Relaxed structures: Fdd2 Sr3As4(010) on Pmc21 ScAlN2(100) [wurtzite (11-20)]

2 cells of Sr3As4(010) on 3 of ScAlN2(100), with [001] along [010]; the film is strained by −0.5% and −1.1% in the plane and +0.7% along its normal. The learned potential PET-MAD placed the film on the substrate, for up to three pairs of terminations. DFT then relaxed up to 6 Å on each side of the interface, with the rest of the substrate held and the rest of the film rigid, and the same atoms of each slab alone.

The interface (36 Al, 40 As, 72 N, 36 Sc and 30 Sr atoms), relaxed in r2SCAN+rVV10:
214
Lattice="0 5.9155 0 -14.8017 0 0 0 0 56" pbc="T T F"
Sc -12.368 1.011 7.377
Sc -7.434 1.011 7.377
Sc -2.5 1.011 7.377
Sc -9.901 4.91 7.379
Sc -4.967 4.91 7.379
Sc -0.033 4.91 7.379
N -10.26 0.983 7.513
N -5.326 0.983 7.513
N -0.392 0.983 7.513
N -12.723 4.938 7.513
N -7.79 4.938 7.513
N -2.856 4.938 7.513
N -12.85 2.125 9.015
N -7.916 2.125 9.015
N -2.982 2.125 9.015
N -10.38 3.794 9.015
N -5.446 3.794 9.015
N -0.512 3.794 9.015
Al -14.75 1.985 9.057
Al -9.816 1.985 9.057
Al -4.882 1.985 9.057
Al -12.28 3.933 9.056
Al -7.347 3.933 9.056
Al -2.413 3.933 9.056
Sc -12.347 1.039 10.717
Sc -7.414 1.039 10.717
Sc -2.48 1.039 10.717
N -10.181 1.086 10.743
N -5.247 1.086 10.743
N -0.313 1.086 10.743
N -12.648 4.832 10.744
N -7.714 4.832 10.744
N -2.78 4.832 10.744
Sc -9.878 4.878 10.719
Sc -4.944 4.878 10.719
Sc -0.01 4.878 10.719
Al -14.71 2.013 12.381
Al -9.776 2.013 12.381
Al -4.842 2.013 12.381
N -12.831 2.132 12.381
N -7.897 2.132 12.381
N -2.964 2.132 12.381
N -10.364 3.784 12.381
N -5.431 3.784 12.381
N -0.497 3.784 12.381
Al -12.243 3.903 12.381
Al -7.309 3.903 12.381
Al -2.375 3.903 12.381
Sc -12.338 1.038 14.042
Sc -7.404 1.038 14.042
Sc -2.47 1.038 14.042
N -10.176 1.085 14.042
N -5.242 1.085 14.042
N -0.308 1.085 14.042
N -12.643 4.83 14.042
N -7.709 4.83 14.042
N -2.775 4.83 14.042
Sc -9.871 4.878 14.042
Sc -4.937 4.878 14.042
Sc -0.003 4.878 14.042
Al -14.71 2.013 15.703
Al -9.776 2.013 15.703
Al -4.842 2.013 15.703
N -12.831 2.132 15.703
N -7.897 2.132 15.703
N -2.964 2.132 15.703
N -10.364 3.784 15.703
N -5.431 3.784 15.703
N -0.497 3.784 15.703
Al -12.243 3.903 15.703
Al -7.309 3.903 15.703
Al -2.375 3.903 15.703
Sc -12.338 1.038 17.364
Sc -7.404 1.038 17.364
Sc -2.47 1.038 17.364
N -10.176 1.085 17.364
N -5.242 1.085 17.364
N -0.308 1.085 17.364
N -12.643 4.83 17.364
N -7.709 4.83 17.364
N -2.775 4.83 17.364
Sc -9.871 4.878 17.364
Sc -4.937 4.878 17.364
Sc -0.003 4.878 17.364
Al -14.71 2.013 19.025
Al -9.776 2.013 19.025
Al -4.842 2.013 19.025
N -12.831 2.132 19.025
N -7.897 2.132 19.025
N -2.964 2.132 19.025
N -10.364 3.784 19.025
N -5.431 3.784 19.025
N -0.497 3.784 19.025
Al -12.243 3.903 19.025
Al -7.309 3.903 19.025
Al -2.375 3.903 19.025
Sc -12.338 1.038 20.686
Sc -7.404 1.038 20.686
Sc -2.47 1.038 20.686
N -10.176 1.085 20.686
N -5.242 1.085 20.686
N -0.308 1.085 20.686
N -12.643 4.83 20.686
N -7.709 4.83 20.686
N -2.775 4.83 20.686
Sc -9.871 4.878 20.686
Sc -4.937 4.878 20.686
Sc -0.003 4.878 20.686
Al -14.697 2.019 22.34
Al -9.788 2.025 22.313
Al -4.83 2.026 22.298
Al -12.229 3.897 22.311
Al -7.316 3.895 22.338
Al -2.372 3.885 22.31
N -12.81 2.12 22.373
N -7.906 2.119 22.352
N -2.946 2.109 22.352
N -10.348 3.814 22.381
N -5.425 3.796 22.358
N -0.487 3.793 22.354
N -5.264 1.086 23.932
Sc -7.384 1.018 24.02
Sc -2.429 0.981 24.025
N -10.237 1.091 23.954
N -0.276 1.08 24
N -12.639 4.837 23.963
N -7.748 4.838 23.972
N -2.804 4.809 23.951
Sc -14.788 4.884 24.036
Sc -12.418 1.039 24.106
Sc -9.878 4.922 24.081
Sc -4.965 4.904 24.052
Al -9.674 2.169 25.334
Al -4.726 2.246 25.274
Al -12.15 3.705 25.336
Al -2.299 3.717 25.364
Al -14.752 2.063 25.644
N -2.988 2.089 25.592
Al -7.326 3.879 25.581
N -7.912 2.096 25.651
N -10.401 3.762 25.732
N -5.493 3.801 25.655
N -0.536 3.838 25.672
N -12.911 2.158 25.75
As -0.639 1.215 27.938
Sr -6.941 1.607 27.912
Sr -14.431 4.276 27.933
As -7.804 4.617 27.942
Sr -10.566 3.153 28.557
As -11.883 0.031 28.814
As -9.42 0.209 29.05
As -4.377 2.889 29.096
As -1.918 2.852 29.25
Sr -3.092 5.864 29.377
As -12.741 4.356 30.572
Sr -14.09 1.371 30.737
As -5.468 1.409 30.753
Sr -6.755 4.365 30.772
Sr -10.419 5.813 32.111
Sr -3.039 2.808 32.243
As -9.136 2.91 32.257
As -1.705 5.796 32.294
As -12.815 1.543 33.653
Sr -6.672 1.511 33.709
As -0.553 1.518 33.743
Sr -14.072 4.469 33.709
As -7.954 4.476 33.743
As -5.414 4.501 33.653
As -4.266 2.901 35.143
As -11.667 5.859 35.143
Sr -10.351 2.858 35.202
Sr -2.95 5.815 35.202
Sr -14.053 1.382 36.708
Sr -6.652 4.339 36.708
As -7.967 1.427 36.777
As -0.566 4.384 36.777
Sr -10.378 0.038 38.204
As -4.261 0.051 38.173
As -11.662 3.009 38.173
Sr -2.977 2.996 38.204
As -1.722 0.069 38.259
As -9.122 3.027 38.259
As -12.81 1.389 39.641
As -5.409 4.346 39.641
Sr -6.712 1.353 39.702
Sr -14.113 4.311 39.702
Sr -10.412 2.833 41.22
Sr -3.011 5.791 41.22
As -1.708 2.865 41.276
As -9.108 5.823 41.276
Sr -14.072 1.511 42.717
As -5.414 1.543 42.66
As -12.815 4.501 42.66
Sr -6.672 4.469 42.717
As -7.954 1.518 42.751
As -0.553 4.476 42.751
As -11.667 2.869 44.118
As -4.266 5.827 44.118
Sr -2.931 2.823 44.202
Sr -10.332 5.781 44.202
Sr -6.686 1.404 45.704
Sr -14.087 4.361 45.704
As -0.532 1.427 45.799
As -7.933 4.385 45.799
Sr -3.048 0.033 47.05
Sr -10.449 2.991 47.05
As -11.573 0.007 47.141
As -4.173 2.965 47.141
As -1.688 2.955 47.411
As -9.089 5.913 47.411
Sr -13.877 1.501 48.561
As -5.435 1.472 48.632
As -12.836 4.429 48.632
Sr -6.477 4.459 48.561

The strained slab of Fdd2 Sr3As4(010) alone (40 As and 30 Sr atoms), relaxed in r2SCAN+rVV10:
70
Lattice="0 5.9155 0 -14.8017 0 0 0 0 34.56" pbc="T T F"
Sr -6.859 1.48 6.909
As -0.513 1.463 6.87
Sr -14.261 4.438 6.909
As -7.914 4.42 6.87
As -11.653 0.006 8.083
As -4.253 2.965 8.084
As -9.165 0.001 8.363
Sr -2.893 0.034 8.421
Sr -10.293 2.991 8.42
As -1.765 2.959 8.363
As -5.413 1.421 9.681
As -12.814 4.378 9.681
Sr -14.071 1.388 9.779
Sr -6.67 4.346 9.78
Sr -3.014 2.816 11.288
Sr -10.415 5.773 11.287
As -9.082 2.845 11.376
As -1.681 5.804 11.375
As -12.789 1.535 12.728
As -5.388 4.493 12.728
Sr -6.646 1.503 12.784
As -0.528 1.511 12.818
Sr -14.047 4.461 12.784
As -7.929 4.468 12.818
As -4.241 2.894 14.219
As -11.641 5.851 14.219
Sr -10.325 2.85 14.277
Sr -2.925 5.807 14.277
Sr -14.027 1.374 15.784
Sr -6.626 4.332 15.784
As -7.941 1.419 15.852
As -0.54 4.377 15.852
As -4.236 0.043 17.248
As -11.636 3.001 17.248
Sr -10.352 0.03 17.279
As -1.696 0.061 17.334
As -9.097 3.019 17.334
Sr -2.951 2.988 17.279
As -12.785 1.381 18.716
As -5.384 4.338 18.716
Sr -6.687 1.345 18.778
Sr -14.088 4.303 18.778
Sr -10.386 2.825 20.295
Sr -2.985 5.783 20.295
As -1.682 2.858 20.352
As -9.083 5.815 20.352
As -5.388 1.535 21.736
As -12.789 4.493 21.736
Sr -14.047 1.503 21.792
As -7.929 1.511 21.826
Sr -6.646 4.461 21.792
As -0.528 4.468 21.826
As -11.641 2.861 23.194
As -4.24 5.819 23.194
Sr -2.906 2.815 23.277
Sr -10.306 5.773 23.277
Sr -6.661 1.396 24.779
Sr -14.062 4.354 24.779
As -0.506 1.419 24.874
As -7.907 4.377 24.874
Sr -3.022 0.025 26.125
Sr -10.423 2.983 26.125
As -11.548 -0.001 26.216
As -4.147 2.957 26.216
As -1.663 2.948 26.486
As -9.063 5.905 26.486
Sr -13.852 1.493 27.636
Sr -6.451 4.451 27.636
As -5.409 1.464 27.707
As -12.81 4.421 27.707

The interface (36 Al, 40 As, 72 N, 36 Sc and 30 Sr atoms), relaxed in r2SCAN+rVV10:
214
Lattice="0 5.9155 0 -14.8017 0 0 0 0 56" pbc="T T F"
N -12.884 2.082 7.321
N -7.95 2.082 7.321
N -3.016 2.082 7.321
N -10.417 3.836 7.321
N -5.483 3.836 7.321
N -0.549 3.836 7.321
Al -14.636 2.229 7.63
Al -9.702 2.229 7.63
Al -4.768 2.229 7.63
Al -12.168 3.689 7.63
Al -7.235 3.689 7.63
Al -2.301 3.689 7.63
Sc -12.347 1.004 8.938
Sc -7.413 1.004 8.938
Sc -2.479 1.004 8.938
Sc -9.879 4.914 8.939
Sc -4.945 4.914 8.939
Sc -0.011 4.914 8.939
N -10.203 1.103 9.025
N -5.269 1.103 9.025
N -0.335 1.103 9.025
N -12.669 4.816 9.024
N -7.736 4.816 9.024
N -2.802 4.816 9.024
N -12.831 2.114 10.627
N -7.897 2.114 10.627
N -2.963 2.114 10.627
N -10.364 3.802 10.627
N -5.431 3.802 10.627
N -0.497 3.802 10.627
Al -14.714 2.025 10.679
Al -9.78 2.025 10.679
Al -4.846 2.025 10.679
Al -12.247 3.891 10.678
Al -7.314 3.891 10.678
Al -2.38 3.891 10.678
Sc -12.338 1.038 12.306
Sc -7.404 1.038 12.306
Sc -2.47 1.038 12.306
N -10.176 1.085 12.306
N -5.242 1.085 12.306
N -0.308 1.085 12.306
N -12.643 4.83 12.306
N -7.709 4.83 12.306
N -2.775 4.83 12.306
Sc -9.871 4.878 12.306
Sc -4.937 4.878 12.306
Sc -0.003 4.878 12.306
Al -14.71 2.013 13.967
Al -9.776 2.013 13.967
Al -4.842 2.013 13.967
N -12.831 2.132 13.967
N -7.897 2.132 13.967
N -2.964 2.132 13.967
N -10.364 3.784 13.967
N -5.431 3.784 13.967
N -0.497 3.784 13.967
Al -12.243 3.903 13.967
Al -7.309 3.903 13.967
Al -2.375 3.903 13.967
Sc -12.338 1.038 15.628
Sc -7.404 1.038 15.628
Sc -2.47 1.038 15.628
N -10.176 1.085 15.628
N -5.242 1.085 15.628
N -0.308 1.085 15.628
N -12.643 4.83 15.628
N -7.709 4.83 15.628
N -2.775 4.83 15.628
Sc -9.871 4.878 15.628
Sc -4.937 4.878 15.628
Sc -0.003 4.878 15.628
Al -14.71 2.013 17.289
Al -9.776 2.013 17.289
Al -4.842 2.013 17.289
N -12.831 2.132 17.289
N -7.897 2.132 17.289
N -2.964 2.132 17.289
N -10.364 3.784 17.289
N -5.431 3.784 17.289
N -0.497 3.784 17.289
Al -12.243 3.903 17.289
Al -7.309 3.903 17.289
Al -2.375 3.903 17.289
Sc -12.338 1.038 18.95
Sc -7.404 1.038 18.95
Sc -2.47 1.038 18.95
N -10.176 1.085 18.95
N -5.242 1.085 18.95
N -0.308 1.085 18.95
N -12.643 4.83 18.95
N -7.709 4.83 18.95
N -2.775 4.83 18.95
Sc -9.871 4.878 18.95
Sc -4.937 4.878 18.95
Sc -0.003 4.878 18.95
Al -14.71 2.013 20.611
Al -9.776 2.013 20.611
Al -4.842 2.013 20.611
N -12.831 2.132 20.611
N -7.897 2.132 20.611
N -2.964 2.132 20.611
N -10.364 3.784 20.611
N -5.431 3.784 20.611
N -0.497 3.784 20.611
Al -12.243 3.903 20.611
Al -7.309 3.903 20.611
Al -2.375 3.903 20.611
N -5.269 1.076 22.192
N -12.663 4.84 22.203
N -7.738 4.839 22.245
Sc -12.393 1.045 22.306
Sc -7.414 1.037 22.28
Sc -2.454 1.032 22.262
N -10.212 1.086 22.268
N -0.294 1.093 22.276
N -2.774 4.826 22.276
Sc -9.891 4.888 22.262
Sc -4.94 4.887 22.279
Sc -0.028 4.87 22.303
Al -4.867 1.987 23.829
Al -9.801 1.984 23.933
N -2.986 2.09 23.94
N -10.377 3.782 23.949
N -5.466 3.76 23.926
Al -7.344 3.921 23.897
Al -12.267 3.975 23.865
Al -14.761 2.026 23.971
N -7.932 2.139 23.961
N -12.857 2.196 23.988
N -0.524 3.823 24.027
Al -2.411 3.88 23.955
N -5.367 0.9 25.248
N -12.731 5.14 25.245
N -0.464 1.023 25.511
N -7.709 4.947 25.5
Sc -2.584 0.868 25.553
N -10.177 1.001 25.575
Sc -12.327 1.123 25.604
Sc -7.365 1.077 25.596
Sc -9.842 4.843 25.573
N -2.946 4.759 25.561
Sc -5.138 4.885 25.584
Sc -14.702 4.985 25.629
Sr -2.555 3.706 27.771
As -11.067 3.747 27.954
As -3.668 0.718 28.119
Sr -9.949 0.952 28.082
As -0.039 5.289 28.928
As -7.347 2.32 29.017
As -12.366 5.351 29.251
Sr -13.466 2.382 29.399
As -4.89 2.395 29.372
Sr -6.046 5.314 29.499
As -1.075 3.784 30.67
Sr -2.319 0.761 30.846
As -8.431 0.85 30.794
Sr -9.739 3.759 30.825
Sr -6.047 2.224 32.335
Sr -13.472 5.171 32.286
As -12.146 2.265 32.381
As -4.732 5.21 32.414
Sr -9.693 0.911 33.813
As -3.574 0.919 33.847
As -1.034 0.944 33.757
As -10.975 3.877 33.847
As -8.435 3.902 33.757
Sr -2.292 3.869 33.813
As -7.287 2.302 35.247
As -14.688 5.26 35.247
Sr -13.372 2.258 35.306
Sr -5.971 5.216 35.306
Sr -2.272 0.782 36.812
Sr -9.673 3.74 36.812
As -10.988 0.827 36.881
As -3.587 3.785 36.881
As -14.683 2.409 38.277
Sr -5.998 2.396 38.308
Sr -13.399 5.354 38.308
As -7.282 5.367 38.277
As -12.143 2.428 38.363
As -4.742 5.385 38.363
As -1.03 0.789 39.745
As -8.43 3.747 39.745
Sr -9.733 0.754 39.806
Sr -2.333 3.712 39.806
Sr -13.433 2.234 41.324
Sr -6.032 5.192 41.324
As -4.729 2.266 41.38
As -12.129 5.224 41.38
As -8.435 0.944 42.764
Sr -2.292 0.911 42.821
Sr -9.693 3.869 42.821
As -1.034 3.902 42.764
As -10.975 0.919 42.855
As -3.574 3.877 42.855
As -14.688 2.27 44.223
As -7.287 5.228 44.223
Sr -5.952 2.224 44.306
Sr -13.353 5.181 44.306
Sr -9.707 0.804 45.808
Sr -2.307 3.762 45.808
As -3.553 0.827 45.903
As -10.954 3.785 45.903
Sr -13.47 2.391 47.154
As -7.193 2.366 47.245
As -14.594 5.324 47.245
Sr -6.069 5.349 47.154
As -4.709 2.356 47.515
As -12.11 5.314 47.515
As -8.456 0.872 48.736
Sr -2.097 0.902 48.665
As -1.055 3.83 48.736
Sr -9.498 3.86 48.665
